Relaxed structures from a DFT study of antisite disorder in Al2Ca (Fd-3m); long-range order parameter 0.01, where 1 is ordered and 0 random

They can include metastable forms, forms that only their symmetry keeps from distorting, and reference structures, such as a clean host or a free molecule. Many lattices were held, and may come from another functional. Learned potentials proposed many of the starting structures, and made any amorphous part.

A periodic cell (136 Al and 68 Ca atoms), relaxed in PBEsol with the lattice free:
204
Lattice="3.7915 -12.4486 8.4281 -12.6396 -8.52 -3.9114 7.9941 -7.6497 -16.0885" pbc="T T T"
Al -2.793 -13.986 -17.001
Al 2.604 -10.811 -17.001
Al -4.534 -15.99 -16.895
Al -0.892 -17.412 -16.401
Al -0.309 -14.833 -16.25
Al -3.483 -18.295 -16.136
Ca -1.056 -20.348 -15.628
Ca 7.436 -9.122 -15.493
Al 0.458 -11.504 -15.364
Al 4.752 -10.676 -15.208
Ca 3.285 -15.689 -15.125
Ca -5.479 -13.825 -15.004
Al -2.351 -12.119 -14.939
Al 2.821 -12.572 -14.78
Ca 5.828 -13.419 -14.621
Al -5.106 -17.056 -14.314
Ca -2.531 -15.34 -14.323
Al 2.254 -9.65 -14.172
Al 0.258 -16.617 -14.039
Al 0.403 -13.825 -13.9
Ca -2.991 -22.411 -13.784
Al 5.041 -8.857 -13.197
Al 5.876 -16.081 -13.138
Al 6.52 -10.947 -12.799
Ca 1.201 -19.311 -12.713
Ca -2.421 -18.338 -12.66
Al -0.159 -22.148 -12.647
Al 3.833 -11.463 -12.558
Al 2.793 -13.977 -12.444
Ca -7.704 -13.281 -12.354
Al -4.505 -12.411 -12.358
Al -1.93 -12.95 -12.306
Ca 0.648 -11.383 -12.074
Al -1.776 -23.943 -11.393
Al 4.016 -20.25 -11.423
Ca 3.529 -16.89 -11.152
Ca -0.001 -15.181 -11.219
Al 2.722 -9.346 -11.208
Ca 5.766 -13.728 -11.106
Al 1.778 -21.741 -10.863
Ca -3.915 -15.275 -10.948
Al 4.31 -23.016 -10.791
Al 4.844 -7.487 -10.83
Al -0.75 -26.689 -10.702
Al 8.057 -11.357 -10.49
Al 6.541 -21.264 -10.379
Ca -1.501 -20.898 -10.058
Al -0.544 -17.995 -10.034
Ca 5.168 -10.573 -9.98
Al -5.507 -12.327 -9.886
Ca -2.607 -10.614 -9.922
Ca 1.946 -6.763 -9.849
Al -7.002 -14.627 -9.658
Al 2.635 -14.252 -9.636
Al -3.305 -18.299 -9.395
Al 3.156 -25.021 -9.258
Al 0.618 -9.856 -9.261
Al -1.152 -7.846 -9.259
Al 5.273 -18.843 -9.23
Ca -3.543 -23.809 -9.003
Ca -0.084 -23.713 -8.995
Ca 7.167 -16.275 -9.01
Al 2.571 -11.74 -8.884
Ca 2.15 -19.509 -8.798
Al 1.294 -16.462 -8.697
Al -3.215 -13.441 -8.734
Al 2.454 -22.559 -8.377
Al 4.713 -21.291 -8.312
Al -4.386 -20.675 -8.263
Ca -6.299 -17.995 -8.326
Ca -8.292 -11.951 -8.328
Al -5.404 -10.003 -8.288
Al 4.799 -13.391 -8.172
Al 2.942 -9.13 -8.197
Ca -0.196 -12.857 -8.092
Ca -1.662 -16.036 -7.854
Ca 5.841 -8.282 -7.801
Al 9.427 -17.728 -7.69
Ca 7.627 -20.242 -7.599
Al -4.61 -15.511 -7.633
Al -0.81 -18.95 -7.486
Ca 7.514 -11.914 -7.388
Ca 4.071 -16.326 -7.323
Al -5.434 -12.813 -7.207
Al -7.173 -14.876 -7.093
Al -3.168 -11.373 -7.065
Al -1.083 -9.781 -7.061
Al 3.066 -6.709 -6.931
Al 0.506 -21.277 -6.759
Al -2.219 -21.117 -6.795
Al 4.492 -11.03 -6.795
Al -1.834 -7.085 -6.81
Al 4.761 -19.307 -6.463
Al 1.554 -10.726 -6.383
Al 1.147 -15.345 -6.313
Al 2.786 -13.218 -6.305
Al -1.152 -23.362 -6.089
Al 7.023 -17.444 -6.098
Al -7.216 -10.121 -6.14
Al -2.977 -13.899 -5.991
Ca 1.502 -4.132 -5.97
Al 3.147 -21.577 -5.916
Ca -4.496 -22.913 -5.812
Ca -3.879 -18.447 -5.75
Ca -3.984 -8.774 -5.664
Ca 1.787 -18.433 -5.536
Al -7.392 -12.659 -5.373
Al 3.469 -8.903 -5.435
Al 9.454 -18.754 -5.211
Ca -10.261 -11.477 -5.167
Al -7.183 -18.602 -5.05
Ca 0.46 -8.104 -4.95
Al -1.107 -19.5 -4.874
Ca 5.653 -14.169 -4.87
Al -4.735 -11.899 -4.719
Ca 0.157 -13.022 -4.584
Al -2.091 -10.924 -4.643
Al 6.686 -19.639 -4.521
Ca -5.684 -15.021 -4.528
Al 1.064 -22.694 -4.437
Al 4.768 -17.551 -4.299
Ca -1.133 -16.275 -4.328
Al 3.042 -6.379 -4.333
Al -6.519 -8.652 -4.063
Ca -2.028 -5.065 -4.114
Al 4.148 -20.578 -3.709
Al -7.144 -5.993 -3.663
Al -5.264 -20.48 -3.534
Ca 3.267 -11.355 -3.481
Ca 2.584 -15.436 -3.353
Al -2.714 -13.333 -3.427
Ca -2.015 -22.073 -3.254
Al 7.662 -17.397 -3.294
Ca -9.555 -8.222 -3.147
Al 0.754 -20.276 -2.979
Al -4.564 -6.951 -3.02
Al 0.897 -5.408 -2.929
Al -5.028 -23.116 -2.777
Al -5.737 -17.65 -2.83
Al -9.255 -13.742 -2.83
Al 2.827 -18.484 -2.71
Al 3.903 -8.441 -2.687
Al -3.609 -15.909 -2.613
Ca -7.143 -11.508 -2.571
Al 6.353 -12.06 -2.489
Al -10.219 -11.223 -2.202
Ca -2.544 -18.742 -2.052
Al 5.512 -16.164 -2.103
Ca -3.996 -10.258 -2.147
Ca -0.443 -10.837 -1.955
Al 1.425 -8.143 -1.893
Al 0.491 -17.506 -1.678
Al -4.625 -13.533 -1.674
Ca -1.566 -7.419 -1.721
Al -7.079 -14.856 -1.594
Al 1.492 -13.049 -1.556
Al 3.295 -5.972 -1.617
Al -6.594 -8.612 -1.493
Al -6.763 -21.869 -1.283
Al -3.523 -5.116 -1.155
Al -6.168 -5.878 -1.078
Al -0.862 -4.228 -1.08
Al -3.975 -21.472 -0.882
Ca -1.586 -14.587 -0.853
Al -5.465 -19.355 -0.741
Al -7.63 -17.545 -0.669
Al -9.757 -15.814 -0.565
Ca 4.521 -13.713 -0.371
Al -0.072 -19.968 -0.27
Al 1.351 -15.28 -0.319
Al 1.009 -6.025 -0.202
Ca 3.365 -17.401 0.019
Al 2.554 -11.042 -0.015
Ca -4.741 -16.346 0.174
Al -6.356 -10.627 0.368
Al -6.041 -13.308 0.51
Ca 3.68 -8.238 0.485
Ca 0.184 -8.913 1.032
Al -7.547 -15.484 1.105
Al -5.86 -21.496 1.285
Ca -3.494 -11.746 1.327
Ca 0.331 -12.754 1.397
Al 4.91 -11.042 1.374
Ca -3.248 -19.55 1.605
Ca -0.357 -17.115 1.597
Al -6.308 -18.696 1.664
Ca -9.337 -17.74 2.078
Al 2.374 -15.331 2.112
Al 3.157 -12.835 2.364
Al -3.28 -16.569 2.83
Al -5.06 -14.477 2.783
Ca 0.747 -5.228 2.764
Al -7.954 -20.547 2.935
Al 2.398 -10.137 2.887
Al -2.12 -14.133 2.978
Al 0.49 -14.605 3.917
Ca -1.304 -11.055 4.059
Al 0.427 -8.345 4.148
Ca -6.312 -17.087 4.169
Al 4.447 -11.541 4.227
Al -1.203 -16.54 4.88
Ca 3.735 -14.576 4.952
Ca 1.547 -11.97 5.531
Al 0.956 -14.902 6.591

A periodic cell (136 Al and 68 Ca atoms), relaxed in PBEsol with the lattice free:
204
Lattice="8.5004 -13.119 3.863 -15.6225 -3.4123 3.963 0.3174 -8.9417 -16.6744" pbc="T T T"
Al -1.434 -8.919 -14.562
Ca 1.864 -14.354 -14.392
Ca 0.752 -10.93 -14.125
Ca -1.532 -14.158 -14.042
Al -2.43 -11.115 -13.156
Al 3.975 -16.01 -13.138
Al -4.292 -15.289 -13.143
Al 0.5 -8.044 -12.672
Ca -8.562 -12.118 -12.581
Al 3.232 -20.401 -12.542
Ca 0.859 -17.559 -12.453
Al -6.256 -16.645 -12.042
Al 2.127 -12.686 -11.892
Ca -2.596 -8.156 -11.785
Al -3.359 -13.214 -11.716
Al -0.609 -12.398 -11.668
Al -2.171 -16.022 -11.594
Al -6.032 -13.772 -11.647
Al -1.985 -18.704 -11.493
Al 3.817 -17.985 -11.513
Ca -5.18 -10.58 -11.505
Al 0.354 -14.76 -11.363
Al 5.464 -19.967 -11.106
Al -4.561 -18.394 -11.007
Al -8.276 -15.054 -11.034
Al 0.309 -10.016 -10.879
Al 4.336 -22.446 -10.716
Ca -10.338 -9.789 -10.549
Al 1.62 -22.692 -10.301
Ca -11.225 -14.53 -10.293
Ca -7.605 -18.823 -10.132
Ca 3.178 -15.336 -10.109
Al -12.885 -11.888 -10.088
Al -2.333 -11.065 -10.092
Al 3.885 -12.35 -10.006
Al -5.585 -7.572 -9.98
Al 7.598 -19.187 -9.913
Ca -4.612 -21.202 -9.674
Al -1.84 -14.108 -9.605
Ca -1.092 -20.806 -9.507
Ca 2.741 -19.826 -9.385
Al -4.574 -12.716 -9.317
Al 5.305 -17.86 -9.171
Al -7.129 -9.844 -9.18
Ca -5.818 -15.795 -9.068
Ca -6.955 -24 -8.951
Al -3.075 -7.074 -8.964
Al 0.315 -15.829 -8.929
Ca -7.818 -12.897 -8.869
Ca 0.813 -12.578 -8.732
Al -10.663 -12.073 -8.681
Ca -2.513 -17.201 -8.636
Ca -9.976 -16.793 -8.526
Al -5.165 -18.779 -8.036
Ca -4.34 -9.744 -7.982
Ca -0.561 -9.288 -8.024
Al -7.241 -20.865 -7.891
Al 0.973 -21.714 -7.663
Al -12.75 -13.513 -7.673
Al -9.205 -10.097 -7.632
Al -9.577 -19.692 -7.479
Al -3.513 -14.309 -7.456
Al 3.672 -13.071 -7.483
Al -2.241 -12.05 -7.503
Ca 0.506 -18.44 -7.163
Al -7.419 -17.89 -7.019
Al -2.911 -19.872 -6.925
Al -10.117 -13.928 -6.876
Ca -12.355 -10.346 -6.879
Ca 7.838 -18.581 -6.804
Al 4.335 -18.409 -6.778
Al -5.856 -13.498 -6.65
Al -6.822 -8.334 -6.64
Ca 6.128 -15.031 -6.508
Ca 2.634 -15.796 -6.429
Al -6.962 -11.153 -6.441
Al -7.895 -15.324 -6.335
Ca -1.665 -6.645 -6.284
Ca -5.093 -22.044 -6.11
Ca -0.878 -14.979 -6.055
Al 1.769 -10.885 -6.083
Al 1.452 -7.724 -6.111
Ca -4.835 -16.17 -5.691
Al -9.732 -8.331 -5.737
Al -2.483 -9.915 -5.638
Al -7.8 -6.09 -5.65
Al -9.656 -17.535 -5.51
Al -9.518 -11.702 -5.511
Al -0.364 -3.836 -5.486
Al -5.499 -19.169 -5.362
Al -0.601 -11.932 -5.449
Al -2.302 -17.869 -5.262
Al -8.035 -19.863 -5.164
Al -5.228 -9.694 -4.98
Al 1.727 -13.277 -4.865
Ca 4.72 -11.866 -4.867
Ca -0.302 -20.378 -4.829
Al 3.216 -9.158 -4.654
Al 5.75 -17.419 -4.587
Ca -12.22 -13.169 -4.412
Al -14.342 -9.865 -4.436
Ca -3.764 -12.638 -4.301
Al -3.297 -20.429 -4.23
Ca -4.808 -6.616 -4.235
Al 0.011 -17.455 -4.065
Al -7.172 -17.127 -4.077
Al -6.98 -13.987 -4.113
Al 0.361 -6.024 -4.134
Al -9.523 -15.275 -3.964
Al -7.642 -8.361 -3.879
Ca 2.968 -18.435 -3.763
Al -7.339 -11.099 -3.756
Ca -0.009 -9.298 -3.823
Al 4.157 -15.23 -3.669
Al 1.538 -15.476 -3.388
Al -4.512 -17.94 -3.321
Al -2.554 -15.847 -3.323
Ca -9.915 -6.312 -3.287
Al -0.765 -13.556 -3.184
Ca -11.035 -10.012 -3.175
Al -3.083 -9.336 -3.147
Ca 6.947 -14.272 -3.005
Al 2.15 -11.345 -2.993
Al -9.281 -12.813 -2.944
Al -1.809 -6.964 -2.925
Ca -1.862 -3.887 -2.898
Al -1.891 -18.737 -2.545
Al -5.191 -15.295 -2.539
Al -5.668 -9.307 -2.283
Al -13.659 -8.416 -2.257
Al 5.342 -17.086 -1.941
Al 3.958 -13.029 -1.934
Al -7.887 -15.733 -1.692
Al 1.331 -13.615 -1.501
Ca 4.388 -9.531 -1.544
Al -0.238 -1.45 -1.47
Ca -6.899 -6.225 -1.427
Ca -4.297 -20.386 -1.335
Al -6.334 -17.983 -1.326
Al -4.32 -4.626 -1.263
Al -0.597 -11.721 -1.162
Al -3.848 -7.518 -1.228
Ca 1.415 -6.656 -1.249
Ca -0.354 -16.357 -1.077
Ca -6.63 -12.718 -1.145
Al 1.264 -9.723 -0.988
Al -1.268 -8.758 -0.967
Al -11.361 -7.719 -1.012
Al -3.526 -17.216 -0.939
Ca -8.382 -9.48 -0.866
Ca -2.986 -14.172 -0.504
Ca -3.588 -10.806 -0.519
Al -9.815 -12.3 -0.427
Al -1.711 -5.862 -0.411
Al -7.195 -20.43 -0.258
Ca 3.051 -15.829 -0.255
Al -12.654 -9.975 -0.161
Al 0.34 -3.784 -0.193
Al -5.817 -15.638 0.184
Ca -10.61 -4.829 0.316
Ca -2.48 -2.562 0.362
Ca 6.065 -12.89 0.527
Al -5.799 -8.424 0.492
Al -8.449 -14.44 0.928
Ca 2.575 -11.828 0.897
Al -4.445 -6.085 0.925
Al 0.483 -14.058 1.02
Ca -13.636 -7.002 0.986
Al -8.454 -2.509 0.957
Al -1.554 -12.273 1.304
Al -0.102 -10.153 1.335
Al 2.351 -8.609 1.306
Al -0.245 -7.58 1.258
Al -2.371 -16.667 1.361
Al -8.251 -11.678 1.58
Ca -5 -18.343 1.699
Al -5.658 -10.772 1.661
Al -5.958 -13.374 1.819
Ca -10.588 -9.001 1.79
Al 0.224 -16.531 2.173
Ca -2.973 -8.766 2.218
Ca -7.633 -6.2 2.151
Ca -5.458 -3.442 2.252
Ca 5.453 -9.529 2.514
Al -7.567 -9.222 2.624
Al -6.926 -15.829 2.728
Al -4.202 -15.297 2.685
Al -1.599 -14.558 2.82
Ca 2.675 -14.626 3.22
Al -10.45 -5.953 3.348
Al 5.293 -12.758 3.512
Ca -3.598 -12.135 3.574
Al -7.341 -18.187 3.735
Al -8.331 -13.522 3.699
Ca -13.068 -4.38 3.748
Ca -0.027 -12.163 3.921
Al -9.227 -10.976 3.971
Al -12.486 -7.558 3.98
Al -6.515 -11.356 4.177
Al -9.404 -8.182 4.38
Al -5.86 -14.117 4.638
Al -5.294 -16.828 4.749
Al -11.447 -9.948 4.92
Ca -2.936 -14.909 5.73

A periodic cell (136 Al and 68 Ca atoms), relaxed in PBEsol with the lattice free:
204
Lattice="-0.5659 16.2495 0.2172 4.1288 -4.4236 -16.3696 -16.7123 -3.5482 -4.361" pbc="T T T"
Ca -12.886 4.792 -20.062
Al -12.135 -6.328 -19.604
Al -9.494 -5.996 -19.574
Al -9.724 5.332 -19.173
Al -10.026 -3.223 -19.065
Ca -11.183 -0.362 -18.839
Al -6.714 -6.212 -18.731
Al -7.801 -1.783 -18.231
Al -7.747 3.667 -18.123
Ca -2.367 -3.496 -17.974
Al -5.628 -3.945 -17.647
Ca -10.924 2.905 -17.608
Ca -11.392 7.605 -17.614
Al -11.043 -5.2 -17.497
Al -4.848 1.894 -17.47
Ca -1.163 9.3 -17.413
Al -8.354 -4.46 -17.287
Ca -7.151 6.601 -17.272
Ca -1.784 0.489 -17.074
Ca -4.81 -1.101 -16.869
Ca -13.399 -2.489 -16.821
Al -8.85 9.164 -16.625
Ca -13.596 -6.386 -16.548
Al 0.398 -4.293 -16.452
Ca -5.106 9.366 -16.458
Ca -8.052 0.794 -16.416
Al -0.043 3.026 -16.358
Ca 0.445 6.378 -16.39
Ca -13.883 1.235 -16.249
Ca -2.899 4.348 -16.183
Al -6.008 3.844 -16.076
Ca 3.78 0.034 -16.046
Al -11.174 -0.134 -15.877
Al -7.262 -2.493 -15.719
Al -2.849 7.354 -15.566
Ca -10.407 -3.131 -15.429
Al -1.301 -2.528 -15.095
Al -9.754 7.197 -15.134
Al 1.822 -2.359 -15.016
Ca -8.666 4.358 -14.95
Ca -12.21 5.102 -14.978
Al -11.071 9.674 -14.974
Al 2.356 2.822 -14.866
Al 3.256 5.403 -14.943
Al 0.833 9.299 -14.924
Al 2.68 11.266 -14.924
Al -5.307 6.161 -14.74
Ca -4.36 -3.693 -14.599
Al -10.838 2.176 -14.471
Al -7.289 8.005 -14.468
Ca 0.441 0.37 -14.45
Ca -7.649 -5.15 -14.275
Ca -5.158 1.424 -14.288
Al -13.733 -4.104 -14.162
Al -2.071 2.096 -14.209
Al -13.834 7.465 -14.072
Ca -2.297 10.112 -14.084
Al 0.045 3.855 -13.788
Al -9.737 -0.678 -13.72
Al -12.532 0.096 -13.6
Al 0.348 11.65 -13.582
Al -8.267 1.624 -13.408
Ca -0.551 6.971 -13.301
Al -5.4 9.499 -13.306
Al -14.876 9.766 -13.293
Al 2.491 7.54 -13.095
Al -11.326 7.668 -13.053
Al -2.568 4.523 -12.851
Al -3.544 7.197 -12.878
Al -12.222 -2.439 -12.82
Al 0.036 -2.326 -12.757
Ca -2.664 -0.681 -12.772
Ca -6.896 -1.562 -12.73
Al -8.763 6.522 -12.725
Al -9.607 -3.121 -12.516
Al 2.285 10.111 -12.485
Ca -13.373 2.9 -12.279
Al -2.253 -3.836 -12.244
Ca -6.211 3.899 -12.066
Al -6.091 7.005 -12.139
Al -10.619 1.194 -11.985
Ca -11.735 10.519 -11.874
Al -0.779 2.012 -11.796
Al -3.503 2.221 -11.779
Ca -9.973 4.046 -11.513
Al -12.905 5.98 -11.499
Al -5.694 11.482 -11.536
Ca -8.059 9.21 -11.251
Al 0.504 -0.287 -11.163
Al -0.047 4.619 -11.177
Al -2.124 8.846 -11.211
Al -14.156 8.46 -11.132
Al -5.286 0.503 -10.958
Al -9.634 -0.971 -10.827
Al -7.907 1.433 -10.784
Ca -14.193 -4.661 -10.698
Al -2.056 6.208 -10.69
Al -4.786 8.889 -10.677
Ca -0.077 11.292 -10.67
Ca -12.913 -0.177 -10.529
Al -10.549 7.13 -10.49
Al -11.4 -2.927 -10.372
Al -7.862 6.056 -10.26
Ca 0.795 7.9 -10.28
Al -1.272 -2.345 -10.173
Ca -4.442 -2.366 -9.953
Al -2.273 3.649 -9.961
Ca -8.208 -3.991 -9.911
Al -15.106 2.416 -9.743
Al -15.142 6.018 -9.714
Al -7.286 -0.965 -9.603
Al -10.277 1.476 -9.353
Ca 1.426 2.157 -9.364
Ca -2.96 11.007 -9.281
Al -4.855 2.663 -9.192
Ca -4.721 5.757 -9.164
Ca -2.34 0.52 -9.109
Al -10.252 9.392 -9.099
Al -5.985 10.799 -8.962
Al -6.712 8.013 -8.849
Al -15.41 -0.297 -8.719
Al 0.466 -0.871 -8.568
Ca -11.992 4.458 -8.589
Al -1.963 7.895 -8.6
Al -11.9 11.323 -8.518
Ca -7.92 3.5 -8.368
Ca -13.097 8.123 -8.343
Al -5.363 0.266 -8.138
Ca -0.139 5.091 -8.074
Al 0.955 10.209 -8
Al -13.387 1.591 -7.807
Al -4.386 8.801 -7.808
Ca -13.222 -2.2 -7.694
Ca -9.948 -1.901 -7.739
Al -14.891 4.195 -7.608
Al -8.095 9.911 -7.616
Al -0.396 12.682 -7.605
Ca -9.271 6.914 -7.437
Al -14.262 11.007 -7.422
Al -7.913 0.411 -7.288
Al -2.735 3.773 -7.325
Al -3.058 13.131 -7.255
Ca -6.481 -2.49 -7.083
Al 0.382 7.795 -7.078
Al -16.039 1.57 -6.905
Al -16.102 9.31 -6.655
Al -5.286 3.789 -6.543
Al -10.878 9.319 -6.424
Al -3.577 -1.078 -6.286
Ca -10.663 1.326 -6.347
Al -3.785 1.568 -6.304
Al -0.735 -1.452 -6.232
Ca -0.676 1.716 -6.151
Al -6.437 8.051 -6.17
Ca -1.661 10.085 -6.222
Ca -3.275 6.586 -5.95
Al -9.367 11.759 -6.044
Al -15.581 -1.287 -5.889
Al -7.125 5.437 -5.81
Al -12.059 6.714 -5.834
Ca -5.356 11.056 -5.843
Al -12.18 11.849 -5.816
Al -7.712 2.364 -5.458
Al -9.693 4.462 -5.46
Al -5.904 0.175 -5.364
Al -16.347 3.717 -5.409
Al -13.497 9.276 -5.436
Al -13.637 0.34 -5.346
Ca -15.049 6.562 -5.051
Al -11.574 -1.777 -5.036
Ca -12.995 3.43 -4.965
Al -0.858 4.777 -4.971
Al -8.526 9.414 -4.933
Al 0.483 12.261 -4.943
Ca -15.41 12.055 -4.754
Al -3.121 3.49 -4.55
Al -0.611 7.39 -4.469
Ca -8.521 -0.879 -4.203
Al -10.134 7.182 -4.115
Al -5.771 14.053 -4.086
Al -5.451 2.45 -4.011
Al -5.101 5.16 -3.952
Al -11.292 9.966 -3.821
Ca -2.691 12.958 -3.825
Al -10.291 12.506 -3.602
Al -11.606 0.523 -3.545
Al -9.537 2.236 -3.46
Ca 0.256 -0.226 -3.45
Ca -3.277 0.328 -3.322
Al -7.557 4.125 -3.279
Ca -7.053 7.256 -3.294
Al -12.693 6.063 -3.216
Ca -4.017 8.886 -3.123
Ca -0.593 10.068 -2.981
Al -12.925 12.298 -3.047
Al -1.113 2.915 -2.918
Al -10.398 4.737 -2.814
Ca -7.433 11.464 -2.736
Ca -2.498 5.789 -2.223
Al -9.278 8.931 -2.203
Al -3.466 2.797 -1.061
Al -1.234 1.092 -0.983
Al -2.192 14.643 -1.022
Al -1.855 8.592 -0.763
